Relaxed point defects in GaInAs2 (Pna21)

Each is one defect in a periodic cell, named by the atoms that it adds and removes. Nearby atoms may have rearranged, and its site needn't be the most stable one. Unless it was free, the lattice is the bulk crystal's, which may come from another functional.

One interstitial In atom (As24Ga12In13, charge +1), relaxed in r2SCAN+rVV10:
49
Lattice="-7.14 0 6.8064 0 -8.276 6.8064 7.14 8.276 6.8064" pbc="T T T"
As 0.493 0.925 2.432
Ga -0.59 -1.053 3.354
As -0.509 -0.934 5.789
As 2.974 5.101 5.862
As -0.66 -5.255 5.993
As -4.224 1.148 6.028
As 2.898 1.153 5.998
As -0.695 2.987 6.03
In 0.61 -3.094 6.743
Ga 0.571 1.03 6.717
In -2.926 -1.005 6.786
Ga 4.13 3.09 6.787
As 0.594 0.719 9.146
As -3.081 -5.051 9.227
As -3.058 3.204 9.235
As 4.056 3.212 9.225
As 0.564 -3.073 9.374
As -6.487 -3.012 9.441
As -2.93 -1.12 9.412
As 4.261 -1.118 9.392
As 0.662 5.243 9.454
As 4.21 7.171 9.452
Ga 2.857 -3.084 10.134
In -0.486 2.842 10.064
In -4.171 -7.206 10.219
In -0.664 -5.232 10.21
Ga -4.152 -3.091 10.19
Ga -0.623 -1.123 10.19
In -4.207 1.03 10.179
In 2.991 1.016 10.189
In 6.494 3.115 10.181
Ga 3.003 5.178 10.187
In -1.704 5.142 11.384
As -4.072 -3.187 12.633
As -0.511 -0.941 12.625
As 3.109 5.091 12.628
As -0.478 7.389 12.687
As 2.93 1.17 12.798
As -0.616 2.952 12.813
Ga -6.533 -7.159 13.616
Ga -3.022 -5.164 13.584
In 0.521 -3.119 13.639
In -2.958 -1.003 13.566
Ga 0.625 0.986 13.573
Ga 4.164 3.12 13.59
In 0.707 5.163 13.639
In 4.162 -0.966 13.656
As 0.555 1.012 15.995
Ga -0.486 -0.919 16.959

One interstitial In atom (As24Ga12In13, charge +2, atomic moments summing to 0.6 μB), relaxed in r2SCAN+rVV10:
49
Lattice="-7.14 0 6.8064 0 -8.276 6.8064 7.14 8.276 6.8064" pbc="T T T"
As 0.499 0.929 2.439
Ga -0.586 -1.047 3.365
As -0.505 -0.947 5.8
As 3.008 5.101 5.848
As -0.669 -5.277 5.996
As -4.217 1.148 6.035
As 2.916 1.13 6.01
As -0.669 2.977 6.022
In 0.618 -3.118 6.722
Ga 0.589 1.013 6.721
In -2.922 -1.005 6.79
Ga 4.119 3.076 6.802
As -3.094 -5.057 9.23
As 0.598 0.736 9.154
As -3.06 3.209 9.25
As 4.055 3.206 9.231
As 0.535 -3.066 9.353
As -6.485 -3.002 9.449
As 4.239 -1.154 9.409
As -2.934 -1.122 9.411
As 0.674 5.262 9.442
As 4.215 7.169 9.454
Ga 2.805 -3.112 10.118
In -0.475 2.867 10.066
In -4.179 -7.215 10.221
In -0.676 -5.228 10.199
Ga -4.149 -3.093 10.19
Ga -0.633 -1.11 10.182
In -4.199 1.018 10.194
In 2.997 1.013 10.201
In 6.49 3.131 10.186
Ga 3.016 5.177 10.191
In -1.724 5.164 11.365
As -4.063 -3.204 12.632
As -0.511 -0.94 12.621
As 3.115 5.095 12.626
As -0.491 7.371 12.658
As 2.919 1.186 12.803
As -0.637 2.993 12.812
Ga -6.52 -7.16 13.632
Ga -2.996 -5.164 13.593
In 0.51 -3.119 13.622
In -2.951 -1.035 13.575
Ga 0.617 0.992 13.556
Ga 4.158 3.128 13.601
In 4.155 -0.942 13.666
In 0.724 5.17 13.652
As 0.547 1.035 15.98
Ga -0.473 -0.901 16.933

In in place of one As atom (As23Ga12In13, charge -2), relaxed in r2SCAN+rVV10:
48
Lattice="-7.14 0 6.8064 0 -8.276 6.8064 7.14 8.276 6.8064" pbc="T T T"
As 0.401 0.907 2.408
Ga -0.58 -1.084 3.357
As -0.48 -0.934 5.786
As 3.122 5.066 5.893
As -0.66 -5.269 5.972
As 2.892 1.139 6.045
As -0.686 2.979 6.048
As -4.229 1.161 6.055
In 0.658 -3.109 6.786
In -2.898 -0.999 6.801
Ga 0.558 1.044 6.828
Ga 4.16 3.088 6.827
As -3.109 -5.087 9.205
As 0.505 0.937 9.274
As -3.026 3.179 9.29
As 4.055 3.155 9.269
As -6.48 -3.054 9.442
As -2.995 -1.039 9.428
As 0.67 5.272 9.399
As 4.219 7.145 9.444
In 0.696 -2.97 9.46
As 4.322 -1.152 9.461
Ga -4.108 -3.091 10.147
In -4.176 -7.228 10.234
In -0.642 -5.165 10.196
Ga 3.062 -3.109 10.245
Ga -0.663 -1.025 10.221
In 2.944 0.94 10.208
In -4.316 1.069 10.199
In -0.577 3.095 10.192
In 6.504 3.056 10.187
Ga 2.99 5.156 10.178
As -4.035 -3.203 12.578
As 3.092 5.088 12.635
As -0.482 7.333 12.645
As -0.536 -0.885 12.683
As 2.91 1.125 12.837
As -0.642 3.02 12.841
In 0.616 -3.105 13.539
Ga -6.578 -7.218 13.592
Ga -2.989 -5.146 13.645
In -2.961 -1.039 13.64
In 4.214 -1.025 13.629
Ga 0.58 1.049 13.627
Ga 4.162 3.092 13.574
In 0.649 5.172 13.623
As 0.549 0.936 16.063
Ga -0.517 -1.035 16.993

In in place of one As atom (As23Ga12In13, charge -1, atomic moments summing to 0.6 μB), loosely relaxed in r2SCAN+rVV10:
48
Lattice="-7.14 0 6.8064 0 -8.276 6.8064 7.14 8.276 6.8064" pbc="T T T"
As 0.429 1.009 2.416
Ga -0.589 -1.015 3.329
As -0.488 -0.928 5.757
As 3.14 5.065 5.909
As -0.652 -5.265 5.958
As 2.903 1.129 6.055
As -4.217 1.158 6.051
As -0.676 2.986 6.085
In 0.645 -3.097 6.731
In -2.899 -1.007 6.775
Ga 0.564 1.016 6.813
Ga 4.173 3.076 6.826
As -3.139 -5.078 9.191
As 0.502 0.823 9.268
As 4.045 3.146 9.26
As -3.03 3.189 9.29
As -6.521 -3.015 9.418
In 0.735 -2.935 9.414
As -3.029 -1.067 9.407
As 0.687 5.234 9.429
As 4.215 7.154 9.432
As 4.346 -1.146 9.463
Ga -4.171 -3.103 10.141
In -4.179 -7.236 10.233
In 2.952 0.936 10.211
In -4.295 1.082 10.22
In -0.579 3.039 10.19
In 6.496 3.064 10.168
Ga 3.012 5.152 10.183
In -0.735 -5.101 10.257
Ga 3.089 -3.082 10.278
Ga -0.774 -1.036 10.303
As -4.038 -3.21 12.569
As 3.098 5.081 12.633
As -0.522 -0.914 12.72
As -0.465 7.344 12.654
As 2.924 1.125 12.83
As -0.636 3.005 12.834
Ga -6.561 -7.2 13.587
Ga -2.998 -5.147 13.643
In 0.651 -3.12 13.582
In -2.97 -1.059 13.647
In 4.23 -1.015 13.622
Ga 0.605 1.053 13.622
Ga 4.175 3.094 13.561
In 0.654 5.167 13.601
As 0.55 0.933 16.057
Ga -0.494 -1.054 17.006

As in place of one Ga atom (As49Ga23In24, charge +2), relaxed in r2SCAN+rVV10:
96
Lattice="-7.14 -8.276 -6.8064 -7.14 8.276 -6.8064 14.2801 0 -6.8064" pbc="T T T"
As 0.509 0.943 -17.95
Ga 3.024 -3.11 -17.001
Ga -0.583 -1.107 -17.039
In -4.215 1.017 -16.981
In 3.015 1.025 -17.01
As 3.126 -3.213 -14.555
As -7.639 -0.932 -14.564
As -0.469 -0.939 -14.591
As 3.099 5.082 -14.556
As -4.245 1.126 -14.362
As 2.895 1.13 -14.385
As -0.664 3.009 -14.385
Ga 4.091 -5.228 -13.567
In 0.657 -3.122 -13.614
In -10.055 -1.1 -13.577
In -2.924 -1.028 -13.619
In 4.206 -1.019 -13.59
Ga -6.57 1.04 -13.602
Ga 0.573 1.043 -13.615
Ga -3 3.097 -13.618
Ga 4.145 3.093 -13.605
In 0.642 5.171 -13.604
As 0.503 -7.339 -11.162
As -3.055 -5.079 -11.154
As -6.627 0.933 -11.155
As 0.507 0.936 -11.168
As 7.644 0.935 -11.165
As -10.195 3.208 -11.15
As -3.063 3.189 -11.167
As 4.071 3.193 -11.158
As 4.054 -5.093 -11.136
As -6.449 -3.011 -10.968
As 0.683 -3.011 -10.984
As 7.84 -2.995 -10.962
As -10.016 -1.146 -10.964
As -2.879 -1.134 -10.987
As 4.252 -1.135 -10.966
As 7.841 5.233 -10.957
As 0.679 5.262 -10.975
As 4.237 7.144 -10.954
In -7.752 -5.176 -10.271
In -0.615 -5.166 -10.207
In 6.483 -5.102 -10.201
Ga -4.122 -3.096 -10.22
Ga 2.996 -3.092 -10.203
Ga 10.16 -3.094 -10.195
Ga -7.689 -1.046 -10.208
Ga -0.561 -1.047 -10.221
Ga 6.571 -1.035 -10.205
In -4.183 1.017 -10.205
In 2.944 1.021 -10.201
In 10.074 1.02 -10.211
In -7.747 3.101 -10.204
In -0.627 3.107 -10.209
In 6.5 3.087 -10.193
Ga -4.124 5.17 -10.224
Ga 2.996 5.163 -10.204
Ga -0.555 7.231 -10.211
As -4.054 -3.178 -7.764
As 3.06 -3.206 -7.753
As -7.646 -0.941 -7.759
As -0.493 -0.948 -7.768
As 6.634 -0.948 -7.756
As -4.058 5.057 -7.771
As 3.072 5.084 -7.756
As -4.224 -7.162 -7.582
As -0.695 -5.286 -7.573
As -7.825 -5.249 -7.576
As -4.244 1.124 -7.573
As 2.907 1.128 -7.569
As 10 1.12 -7.581
As -7.818 3.01 -7.577
As -0.674 3.011 -7.575
As 6.459 3.017 -7.567
As -6.566 -7.235 -6.81
Ga -3.004 -5.131 -6.779
In -6.458 -3.061 -6.771
In 0.618 -3.116 -6.795
In -2.92 -1.009 -6.792
In 4.194 -1.036 -6.8
In 11.274 -1.006 -6.753
Ga -6.564 1.041 -6.807
Ga 0.576 1.041 -6.848
Ga 7.678 1.04 -6.803
Ga -2.993 3.078 -6.807
Ga 4.133 3.102 -6.804
In -6.46 5.111 -6.762
In 0.632 5.163 -6.8
As 0.511 0.938 -4.389
As -3.068 3.189 -4.351
As 0.686 -3.013 -4.154
As -2.88 -1.129 -4.152
As 4.262 -1.138 -4.162
In 2.943 1.018 -3.47
Ga -0.545 -1.028 -3.445
As -0.516 -0.955 -0.933

As in place of one In atom (As49Ga24In23, charge +2), loosely relaxed in r2SCAN+rVV10:
96
Lattice="-7.14 -8.276 -6.8064 -7.14 8.276 -6.8064 14.2801 0 -6.8064" pbc="T T T"
As 0.517 0.912 -17.947
Ga 3.001 -3.107 -17.016
Ga -0.58 -1.071 -17.01
In -4.218 1.002 -16.997
In 2.949 1.009 -16.99
As 3.036 -3.195 -14.564
As -7.641 -0.934 -14.573
As -0.524 -0.944 -14.559
As 3.057 5.069 -14.604
As -4.272 1.132 -14.364
As 2.92 1.105 -14.368
As -0.653 3.011 -14.395
Ga 4.131 -5.118 -13.568
In 0.594 -3.117 -13.594
In -10.06 -1.052 -13.584
In 4.16 -1.071 -13.558
In -2.961 -1.026 -13.583
Ga -6.606 1.045 -13.595
Ga 0.576 1.022 -13.622
Ga -2.994 3.088 -13.625
Ga 4.134 3.089 -13.625
In 0.638 5.157 -13.578
As 0.502 -7.342 -11.186
As 0.494 0.927 -11.169
As -10.192 3.166 -11.15
As -3.061 3.191 -11.172
As 4.062 3.192 -11.173
As -3.067 -5.087 -11.129
As 4.05 -5.082 -11.132
As 7.822 -3.029 -11.092
As -6.639 0.919 -11.13
As 7.66 0.957 -11.136
As -6.454 -3.023 -11.027
As 0.681 -3.02 -10.967
As 0.684 5.259 -10.955
As 7.822 5.254 -10.973
As 4.244 7.141 -10.979
As -10.018 -1.14 -10.941
As -2.893 -1.148 -10.938
As 4.23 -1.13 -10.95
Ga 10.196 -3.109 -10.259
Ga 6.558 -1.016 -10.261
In -0.618 -5.178 -10.204
In 6.482 -5.222 -10.22
In -7.747 -5.147 -10.248
Ga -4.172 -3.11 -10.224
Ga 2.993 -3.099 -10.186
Ga -7.683 -1.098 -10.22
Ga -0.561 -1.055 -10.206
In -4.186 1.025 -10.217
In 2.922 1.04 -10.193
In 10.096 1.02 -10.181
In -7.748 3.104 -10.197
In -0.63 3.097 -10.203
In 6.488 3.123 -10.194
Ga -4.121 5.173 -10.215
Ga 3.012 5.173 -10.208
Ga -0.562 7.235 -10.22
As -0.516 -0.968 -7.75
As 6.694 -0.96 -7.802
As -4.073 5.081 -7.757
As 3.091 5.072 -7.758
As -4.177 -3.19 -7.7
As 3.083 -3.198 -7.744
As -7.595 -1.037 -7.699
As -4.227 -7.179 -7.576
As -0.709 -5.238 -7.567
As -4.235 1.15 -7.582
As 2.882 1.114 -7.562
As 10.097 1.151 -7.561
As -7.82 2.962 -7.574
As -0.683 3 -7.569
As 6.444 2.999 -7.567
As -7.75 -5.185 -7.541
In 0.638 5.161 -6.859
Ga -6.513 -7.241 -6.766
Ga -3.033 -5.222 -6.776
As -6.508 -3.118 -6.805
In 0.645 -3.116 -6.783
In -2.947 -0.97 -6.768
In 4.233 -1.026 -6.822
In 11.335 -1.043 -6.802
Ga -6.518 1.034 -6.759
Ga 0.549 1.031 -6.799
Ga 7.738 1.054 -6.834
Ga -2.997 3.114 -6.793
Ga 4.119 3.085 -6.788
In -6.511 5.158 -6.797
As 0.506 0.934 -4.339
As -3.065 3.186 -4.335
As 0.688 -3.018 -4.153
As -2.872 -1.123 -4.16
As 4.263 -1.14 -4.187
Ga -0.547 -1.05 -3.393
In 2.953 1.003 -3.407
As -0.507 -0.908 -0.945

Ga in place of one As atom (As47Ga25In24, charge -2), relaxed in r2SCAN+rVV10:
96
Lattice="-7.14 -8.276 -6.8064 -7.14 8.276 -6.8064 14.2801 0 -6.8064" pbc="T T T"
As 0.463 0.945 -17.963
Ga 3.01 -3.091 -17.011
Ga -0.558 -1.037 -17.024
In -4.209 1.049 -17.012
In 2.909 1.059 -17.026
As 3.081 -3.183 -14.555
As -7.652 -0.934 -14.563
As -0.491 -0.93 -14.566
As 3.096 5.085 -14.553
As -4.254 1.143 -14.377
As 2.882 1.145 -14.378
As -0.705 3.002 -14.383
In 0.621 5.173 -13.662
Ga 4.137 -5.187 -13.612
In 0.638 -3.096 -13.6
In -10.097 -1.01 -13.599
In -2.934 -1.008 -13.617
In 4.222 -1 -13.601
Ga -6.578 1.053 -13.619
Ga 0.551 1.069 -13.608
Ga -3 3.104 -13.597
Ga 4.128 3.112 -13.591
As -3.058 -5.067 -11.174
As 4.075 -5.093 -11.159
As -6.62 0.941 -11.172
As 0.469 0.957 -11.155
As 7.606 0.963 -11.16
As -10.192 3.212 -11.151
As 0.484 -7.331 -11.143
As -3.097 3.205 -11.143
As 4.065 3.194 -11.135
As -6.469 -3.006 -10.965
As 0.687 -2.999 -10.967
As -10.042 -1.111 -10.972
As -2.884 -1.124 -10.987
As 4.228 -1.09 -10.967
As 0.669 5.275 -11.001
As 7.823 5.272 -10.965
As 4.247 7.162 -10.958
Ga 7.834 -2.968 -10.932
In -7.786 -5.172 -10.197
In -0.627 -5.148 -10.196
In 6.574 -5.057 -10.243
Ga -4.128 -3.091 -10.213
Ga 3.026 -3.093 -10.226
Ga 10.076 -3.081 -10.222
Ga 6.586 -1.096 -10.234
Ga -7.715 -1.022 -10.21
Ga -0.567 -1.039 -10.203
In -4.197 1.018 -10.185
In 2.905 1.024 -10.203
In 10.054 0.999 -10.22
In -7.776 3.099 -10.208
In -0.647 3.135 -10.212
In 6.519 3.122 -10.205
Ga -4.16 5.186 -10.196
Ga 2.991 5.188 -10.221
Ga -0.579 7.23 -10.214
As -4.097 -3.192 -7.785
As 3.074 -3.187 -7.757
As -7.627 -0.945 -7.78
As 6.614 -0.906 -7.752
As 3.059 5.094 -7.761
As -0.517 -0.931 -7.749
As -4.083 5.088 -7.747
As -4.26 -7.128 -7.558
As -0.686 -5.252 -7.566
As -7.823 -5.249 -7.591
As -4.257 1.123 -7.556
As 2.883 1.14 -7.569
As 10.014 1.13 -7.575
As -7.826 3.019 -7.572
As -0.69 3.023 -7.574
As 6.467 3.026 -7.567
Ga -6.599 -7.215 -6.797
Ga -3.017 -5.149 -6.797
In 0.634 -3.098 -6.797
In -2.962 -1.051 -6.776
In 4.201 -1.013 -6.783
In 11.329 -1.023 -6.79
Ga -6.597 1.044 -6.802
Ga 7.689 1.043 -6.789
Ga 0.559 1.054 -6.81
Ga -3.019 3.098 -6.802
Ga 4.137 3.106 -6.818
In -6.531 5.175 -6.792
In 0.621 5.175 -6.784
In -6.512 -3.1 -6.663
As 0.527 0.962 -4.361
As -3.082 3.193 -4.352
As 0.665 -3.002 -4.161
As -2.859 -1.132 -4.151
As 4.228 -1.124 -4.148
Ga -0.559 -1.01 -3.409
In 2.949 1.051 -3.381
As -0.503 -0.928 -0.952
